Relaxed surfaces of IrGe2 (I41/acd)

Miller indices refer to the conventional cell with roughly a = 5.8 Å, c = 23.1 Å. A slab's termination, or an adsorbate's site, needn't be the most stable one. Unless it was free, the lattice is the bulk crystal's, which may come from another functional.

A (112) slab (48 Ge and 24 Ir atoms), relaxed in r2SCAN:
72
Lattice="8.2638 0 0 0 12.2608 0 0 0 25.9907" pbc="T T F"
Ge 4.751 4.15 7.232
Ge 6.917 10.641 7.249
Ge 2.29 4.032 7.798
Ge 4.523 10.287 7.907
Ge 7.177 0.923 8.112
Ge 1.011 7.169 8.246
Ge 5.164 7.271 8.274
Ge 3.092 1.146 8.463
Ir 7.241 8.533 8.641
Ir 0.92 2.298 8.806
Ir 5.208 2.337 8.798
Ir 3.071 8.519 8.763
Ir 5.188 5.098 9.529
Ir 0.959 5.052 9.593
Ir 3.041 11.238 9.659
Ge 1.062 9.591 9.828
Ir 7.24 11.077 9.752
Ge 7.224 3.486 9.854
Ge 5.211 0.179 10.137
Ge 3.08 6.345 10.059
Ge 7.216 6.46 10.102
Ge 0.94 0.259 10.212
Ge 4.325 3.093 11.011
Ge 3.946 9.113 11.005
Ge 6.402 9.085 10.987
Ge 1.851 3.071 11.054
Ge 0.999 5.806 12.038
Ge 5.179 5.767 12.034
Ge 1.032 8.756 12.145
Ge 3.057 11.95 12.067
Ge 7.236 11.952 12.125
Ge 7.224 2.711 12.187
Ir 5.14 1.035 12.501
Ir 3.093 7.136 12.502
Ir 7.224 7.242 12.546
Ir 1.015 1.118 12.624
Ir 5.171 3.626 13.444
Ir 3.117 9.75 13.367
Ir 1.039 3.733 13.489
Ir 7.255 9.834 13.489
Ge 3.1 2.112 13.846
Ge 5.172 8.158 13.804
Ge 1.075 11.179 13.924
Ge 5.16 11.177 13.866
Ge 3.132 5.063 13.953
Ge 7.216 5.101 13.957
Ge 2.281 7.797 14.937
Ge 0.185 1.755 14.985
Ge 5.994 1.783 15.004
Ge 8.071 7.775 14.979
Ge 3.192 10.61 15.779
Ge 5.18 4.408 15.889
Ge 1.052 4.524 15.931
Ge 7.184 10.689 15.854
Ge 5.172 7.382 16.137
Ge 3.07 1.277 16.162
Ir 5.155 12.052 16.239
Ir 1.091 11.891 16.332
Ir 3.173 5.817 16.397
Ir 7.208 5.77 16.462
Ir 1.061 2.349 17.228
Ir 7.188 8.531 17.192
Ir 3.212 8.57 17.185
Ir 5.155 2.336 17.35
Ge 1.04 9.723 17.528
Ge 7.232 3.598 17.717
Ge 3.121 3.7 17.745
Ge 5.219 9.945 17.879
Ge 7.872 0.582 18.083
Ge 1.842 6.837 18.193
Ge 5.479 0.227 18.742
Ge 7.645 6.719 18.759

A (112) slab (48 Ge and 24 Ir atoms), relaxed in r2SCAN with the first 24 atoms held:
72
Lattice="8.2638 0 0 0 12.2608 0 0 0 25.0232" pbc="T T F"
Ge 1.862 3.065 11.05
Ge 4.336 3.065 11.05
Ge 3.928 9.196 11.05
Ge 6.402 9.196 11.05
Ge 1.028 5.78 12.028
Ge 5.17 5.784 12.018
Ge 3.094 11.914 12.018
Ge 7.236 11.911 12.028
Ge 7.231 2.648 12.215
Ge 1.033 8.779 12.215
Ir 1.033 1.07 12.531
Ir 5.165 1.07 12.531
Ir 3.099 7.201 12.531
Ir 7.231 7.201 12.531
Ir 1.033 3.667 13.46
Ir 5.165 3.667 13.46
Ir 3.099 9.798 13.46
Ir 7.231 9.798 13.46
Ge 3.099 2.089 13.776
Ge 5.165 8.22 13.776
Ge 3.104 5.088 13.963
Ge 7.226 5.084 13.973
Ge 1.038 11.215 13.973
Ge 5.16 11.218 13.963
Ge 0.91 4.43 7.003
Ge 7.354 10.56 7.003
Ge 6.485 4.039 7.462
Ge 1.778 10.17 7.462
Ge 3.215 4.013 8.144
Ge 5.049 10.144 8.144
Ge 7.225 0.976 8.176
Ge 1.039 7.107 8.176
Ge 3.018 1.097 8.313
Ge 5.246 7.228 8.313
Ir 5.127 2.341 8.729
Ir 0.976 2.404 8.709
Ir 3.137 8.471 8.729
Ir 7.288 8.535 8.709
Ir 5.216 5.042 9.504
Ir 3.048 11.172 9.504
Ir 1.058 4.985 9.6
Ir 7.206 11.115 9.6
Ge 7.252 3.469 9.923
Ge 1.012 9.6 9.923
Ge 5.172 0.226 10.104
Ge 0.973 0.291 10.112
Ge 3.092 6.356 10.104
Ge 7.291 6.421 10.112
Ge 0.184 1.677 14.899
Ge 6.006 1.683 14.898
Ge 2.258 7.813 14.898
Ge 8.079 7.808 14.899
Ge 1.048 4.404 15.865
Ge 5.146 4.447 15.881
Ge 7.216 10.534 15.865
Ge 3.118 10.577 15.881
Ge 3.098 1.198 16.19
Ge 5.166 7.328 16.19
Ir 3.057 5.8 16.408
Ir 7.276 5.807 16.394
Ir 0.988 11.937 16.394
Ir 5.207 11.931 16.408
Ir 0.982 2.316 17.191
Ir 5.21 2.333 17.175
Ir 7.282 8.447 17.191
Ir 3.054 8.463 17.175
Ge 7.227 0.738 17.617
Ge 1.037 6.869 17.617
Ge 3.091 3.646 17.674
Ge 7.232 3.692 17.654
Ge 1.032 9.823 17.654
Ge 5.173 9.777 17.674

A (116) slab (64 Ge and 32 Ir atoms), relaxed in r2SCAN:
96
Lattice="8.2638 0 0 0 16.9384 0 0 0 24.4534" pbc="T T F"
Ge 7.231 3.888 7.154
Ge 5.165 12.358 7.154
Ge 5.152 7.547 7.408
Ge 1.04 7.587 7.438
Ge 7.244 16.017 7.408
Ge 3.092 16.057 7.438
Ir 5.169 5.04 7.787
Ir 1.014 5.063 7.785
Ir 3.118 13.532 7.785
Ir 7.226 13.509 7.787
Ge 1.785 2.645 7.993
Ge 4.398 2.613 7.961
Ge 2.347 11.114 7.993
Ge 7.998 11.082 7.961
Ir 1.001 0.214 8.416
Ir 5.199 0.189 8.424
Ir 3.131 8.683 8.416
Ir 7.197 8.658 8.424
Ge 7.23 1.708 8.488
Ge 5.166 10.177 8.488
Ge 3.087 6.131 8.73
Ge 1.045 14.6 8.73
Ge 7.234 6.146 8.756
Ge 5.162 14.615 8.756
Ge 3.094 0.565 9.902
Ge 1.038 9.034 9.902
Ge 1.048 4.64 10.223
Ge 5.142 4.649 10.219
Ge 3.084 13.109 10.223
Ge 7.254 13.118 10.219
Ir 1.073 2.134 10.447
Ir 5.13 2.139 10.416
Ir 3.059 10.603 10.447
Ir 7.266 10.608 10.416
Ge 3.919 8.168 10.763
Ge 6.375 8.175 10.771
Ge 0.212 16.637 10.763
Ge 6.02 16.645 10.771
Ir 7.219 5.668 11.208
Ir 5.176 14.138 11.208
Ir 3.101 5.709 11.283
Ir 1.031 14.178 11.283
Ge 7.225 3.109 11.449
Ge 5.171 11.579 11.449
Ge 3.105 3.157 11.526
Ge 1.027 11.626 11.526
Ge 1.032 7.259 11.626
Ge 3.1 15.728 11.626
Ge 5.164 6.054 12.828
Ge 7.232 14.523 12.828
Ge 5.159 1.686 12.927
Ge 7.237 10.155 12.927
Ge 1.039 1.734 13.004
Ge 3.093 10.203 13.004
Ir 3.087 7.644 13.246
Ir 7.233 7.604 13.17
Ir 1.045 16.113 13.246
Ir 5.163 16.073 13.17
Ge 2.244 5.137 13.682
Ge 8.051 5.144 13.691
Ge 1.888 13.606 13.682
Ge 4.344 13.613 13.691
Ir 3.134 2.704 14.037
Ir 7.191 2.709 14.006
Ir 0.998 11.174 14.037
Ir 5.205 11.178 14.006
Ge 3.122 0.194 14.235
Ge 7.216 0.203 14.23
Ge 1.01 8.664 14.235
Ge 5.18 8.672 14.23
Ge 5.17 4.278 14.551
Ge 7.226 12.748 14.551
Ge 3.102 7.167 15.697
Ge 7.219 7.181 15.723
Ge 1.03 15.636 15.697
Ge 5.177 15.651 15.723
Ge 1.034 3.136 15.965
Ir 7.263 4.629 16.037
Ir 3.065 4.654 16.029
Ge 3.098 11.605 15.965
Ir 1.067 13.123 16.029
Ir 5.133 13.098 16.037
Ge 3.866 2.23 16.492
Ge 6.478 2.198 16.46
Ge 0.266 10.699 16.492
Ge 5.917 10.668 16.46
Ir 5.146 8.249 16.668
Ir 1.037 8.272 16.666
Ir 3.095 16.741 16.666
Ir 7.25 16.718 16.668
Ge 5.172 5.725 17.016
Ge 1.02 5.765 17.046
Ge 3.112 14.234 17.046
Ge 7.224 14.194 17.016
Ge 1.033 0.955 17.299
Ge 3.099 9.424 17.299

A (114) slab (64 Ge and 32 Ir atoms), relaxed in r2SCAN with the first 36 atoms held:
96
Lattice="8.2638 0 0 4.1319 14.1967 0 0 0 27.7677" pbc="T T F"
Ir 7.231 13.501 11.401
Ir 11.363 13.501 11.401
Ge 5.165 0.908 11.53
Ge 3.104 3.972 12.208
Ge 7.226 3.978 12.2
Ge 5.994 7.524 12.204
Ge 8.468 7.524 12.204
Ge 7.226 11.07 12.208
Ge 11.368 11.076 12.2
Ge 5.165 14.139 12.878
Ir 3.099 1.547 13.007
Ir 7.231 1.547 13.007
Ir 5.165 5.2 13.081
Ir 9.297 5.2 13.081
Ge 3.099 6.804 13.21
Ge 1.028 2.775 13.879
Ge 5.17 2.769 13.888
Ge 5.16 9.867 13.888
Ge 9.302 9.874 13.879
Ge 8.06 13.42 13.884
Ge 10.534 13.42 13.884
Ge 7.231 5.838 14.558
Ir 5.165 7.443 14.687
Ir 9.297 7.443 14.687
Ir 7.231 11.096 14.761
Ir 11.363 11.096 14.761
Ge 5.165 12.7 14.889
Ge 3.094 1.573 15.559
Ge 7.236 1.566 15.568
Ge 1.862 5.119 15.564
Ge 4.336 5.119 15.564
Ge 3.094 8.665 15.568
Ge 7.236 8.671 15.559
Ge 9.297 11.734 16.238
Ir 7.231 13.338 16.367
Ir 11.363 13.338 16.367
Ge 7.52 3.605 7.075
Ge 5.15 0.243 7.341
Ge 1.001 0.372 7.505
Ge 1.67 3.427 7.748
Ge 7.205 10.768 7.839
Ir 3.115 1.51 8.216
Ir 7.142 1.458 8.218
Ir 9.26 12.049 8.199
Ir 5.212 12.141 8.182
Ge 10.104 9.748 8.793
Ge 4.417 9.799 8.804
Ge 11.34 13.209 8.884
Ge 7.257 13.343 8.923
Ge 3.109 6.376 9.021
Ge 7.249 6.365 8.981
Ge 5.122 2.363 9.513
Ir 7.217 3.951 9.569
Ir 3.126 3.965 9.663
Ge 7.242 9.112 9.711
Ir 5.206 7.557 9.782
Ir 9.28 7.555 9.778
Ge 8.046 1.693 10.536
Ge 5.19 5.128 10.532
Ge 9.288 5.106 10.5
Ge 2.242 1.669 10.559
Ge 5.165 12.271 10.645
Ge 9.294 12.268 10.662
Ge 3.103 8.247 11.196
Ir 5.156 9.865 11.322
Ir 9.307 9.863 11.313
Ir 1.027 2.781 16.442
Ir 5.167 2.78 16.446
Ge 7.224 4.385 16.571
Ge 1.025 0.374 17.132
Ge 5.169 0.379 17.121
Ge 9.254 7.508 17.235
Ge 6.404 10.914 17.209
Ge 3.944 10.998 17.222
Ge 5.187 7.526 17.266
Ir 5.122 5.077 17.993
Ir 9.311 5.082 17.988
Ge 3.091 3.517 18.076
Ir 3.073 8.68 18.097
Ir 7.241 8.671 18.199
Ge 9.326 10.269 18.259
Ge 7.207 6.235 18.79
Ge 3.09 6.289 18.75
Ge 7.244 13.522 18.846
Ge 8.527 2.837 18.948
Ge 11.337 13.551 18.892
Ge 5.949 2.867 18.961
Ir 1.046 0.504 19.6
Ir 5.132 0.567 19.591
Ir 7.253 11.131 19.552
Ir 11.334 11.139 19.552
Ge 3.066 1.844 19.951
Ge 4.591 9.253 19.975
Ge 5.172 12.273 20.309
Ge 9.277 12.349 20.398
Ge 6.964 8.966 20.719

A (110) slab (48 Ge and 24 Ir atoms), relaxed in r2SCAN:
72
Lattice="8.2638 0 0 -4.1319 11.5436 0 0 0 28.7817" pbc="T T F"
Ge -0.374 8.613 7.426
Ge 2.44 8.702 7.426
Ge -3.099 8.658 8.054
Ge 1.056 5.854 9.421
Ir -1.031 7.239 9.379
Ir 3.122 7.286 9.353
Ir -1.056 10.029 9.353
Ir 3.097 10.076 9.379
Ge 1.01 11.461 9.421
Ge 5.161 5.918 9.454
Ge -3.095 11.397 9.454
Ge 1.033 8.658 10.084
Ge 3.099 2.886 10.554
Ir 1.081 1.491 11.302
Ir 5.109 1.514 11.316
Ir 1.089 4.258 11.316
Ir 5.117 4.28 11.302
Ge -1.873 8.646 11.313
Ge 3.939 8.669 11.313
Ge 3.108 0.016 11.386
Ge 7.215 0.088 11.387
Ge -1.017 5.683 11.387
Ge 3.09 5.756 11.386
Ge -1.033 2.886 11.831
Ge 1.033 8.658 12.558
Ge 1.881 2.88 13.387
Ge 4.317 2.892 13.387
Ge 1.029 5.783 13.363
Ge 5.172 5.787 13.364
Ir -1.046 7.277 13.383
Ir 3.118 7.274 13.391
Ir -1.052 10.041 13.391
Ir 3.112 10.039 13.383
Ge -3.106 11.529 13.364
Ge 1.037 11.532 13.363
Ge -1.033 2.886 14.393
Ge -3.099 8.658 14.388
Ge 3.095 0.012 15.419
Ge 7.238 0.015 15.418
Ir 1.02 1.505 15.399
Ir 5.184 1.502 15.39
Ir 1.014 4.27 15.39
Ir 5.178 4.267 15.399
Ge -1.04 5.757 15.418
Ge 3.103 5.76 15.419
Ge -0.185 8.652 15.395
Ge 2.251 8.664 15.395
Ge 3.099 2.886 16.224
Ge -3.099 8.658 16.951
Ge 1.042 5.788 17.395
Ge 5.149 5.86 17.395
Ge -3.083 11.455 17.395
Ge 1.024 11.527 17.395
Ge 0.193 2.875 17.469
Ge 6.005 2.897 17.469
Ir -0.985 7.263 17.48
Ir 3.043 7.286 17.465
Ir -0.977 10.03 17.465
Ir 3.051 10.052 17.48
Ge 1.033 8.658 18.227
Ge 3.099 2.886 18.697
Ge 7.227 0.146 19.328
Ge -1.029 5.625 19.328
Ge 3.122 0.082 19.36
Ir 1.035 1.468 19.402
Ir 5.188 1.514 19.428
Ir 1.01 4.257 19.428
Ir 5.163 4.304 19.402
Ge 3.076 5.689 19.36
Ge -1.033 2.886 20.727
Ge 1.692 2.841 21.356
Ge 4.505 2.93 21.356

A (001) slab with H added as an adsorbate (16 Ge, 1 H and 8 Ir atoms), relaxed in RPBE with the first 16 atoms held:
25
Lattice="5.9348 0 0 0 5.9348 0 0 0 26.0573" pbc="T T F"
Ge 1.476 0.001 6.162
Ge 4.459 2.966 6.162
Ir 2.967 1.484 7.355
Ir 0 4.451 7.37
Ge 1.484 2.968 8.752
Ge 4.45 5.934 8.752
Ge 1.488 0.006 8.949
Ge 4.446 2.962 8.949
Ir 0 1.484 10.37
Ir 2.967 4.451 10.37
Ge 3.862 0.59 11.726
Ge 2.073 2.377 11.726
Ge 5.041 3.557 11.832
Ge 0.894 5.346 11.832
Ir 0 1.484 13.187
Ir 2.967 4.451 13.187
Ge 1.471 2.99 14.624
Ge 4.42 0.041 14.662
Ge 4.458 2.985 14.744
Ge 1.478 0.033 14.802
Ir 5.916 4.437 16.189
Ir 3.003 1.607 16.28
Ge 0.888 2.444 17.336
Ge 4.886 0.416 17.381
H 3.254 2.739 17.429

A (001) slab with H added as an adsorbate (16 Ge, 1 H and 8 Ir atoms), relaxed in RPBE with the first 16 atoms held:
25
Lattice="5.9348 0 0 0 5.9348 0 0 0 26.0573" pbc="T T F"
Ge 1.476 0.001 6.162
Ge 4.459 2.966 6.162
Ir 2.967 1.484 7.355
Ir 0 4.451 7.37
Ge 1.484 2.968 8.752
Ge 4.45 5.934 8.752
Ge 1.488 0.006 8.949
Ge 4.446 2.962 8.949
Ir 0 1.484 10.37
Ir 2.967 4.451 10.37
Ge 3.862 0.59 11.726
Ge 2.073 2.377 11.726
Ge 5.041 3.557 11.832
Ge 0.894 5.346 11.832
Ir 0 1.484 13.187
Ir 2.967 4.451 13.187
Ge 1.481 2.971 14.584
Ge 4.458 5.928 14.621
Ge 1.488 0.001 14.807
Ge 4.455 2.971 14.807
Ir 2.931 1.527 16.205
Ir 0.045 4.413 16.224
Ge 4.439 5.926 17.343
Ge 1.476 2.951 17.575
H 1.472 2.911 19.156

A (001) slab (16 Ge and 8 Ir atoms), relaxed in RPBE with the first 16 atoms held:
24
Lattice="5.9348 0 0 0 5.9348 0 0 0 26.0573" pbc="T T F"
Ge 1.476 0.001 6.162
Ge 4.459 2.966 6.162
Ir 2.967 1.484 7.355
Ir 0 4.451 7.37
Ge 1.484 2.968 8.752
Ge 4.45 5.934 8.752
Ge 1.488 0.006 8.949
Ge 4.446 2.962 8.949
Ir 0 1.484 10.37
Ir 2.967 4.451 10.37
Ge 3.862 0.59 11.726
Ge 2.073 2.377 11.726
Ge 5.041 3.557 11.832
Ge 0.894 5.346 11.832
Ir 0 1.484 13.187
Ir 2.967 4.451 13.187
Ge 1.477 2.975 14.605
Ge 4.455 5.929 14.606
Ge 1.482 0.002 14.8
Ge 4.451 2.967 14.799
Ir 2.964 1.487 16.19
Ir 0.001 4.452 16.204
Ge 4.454 0.012 17.392
Ge 1.497 2.977 17.395
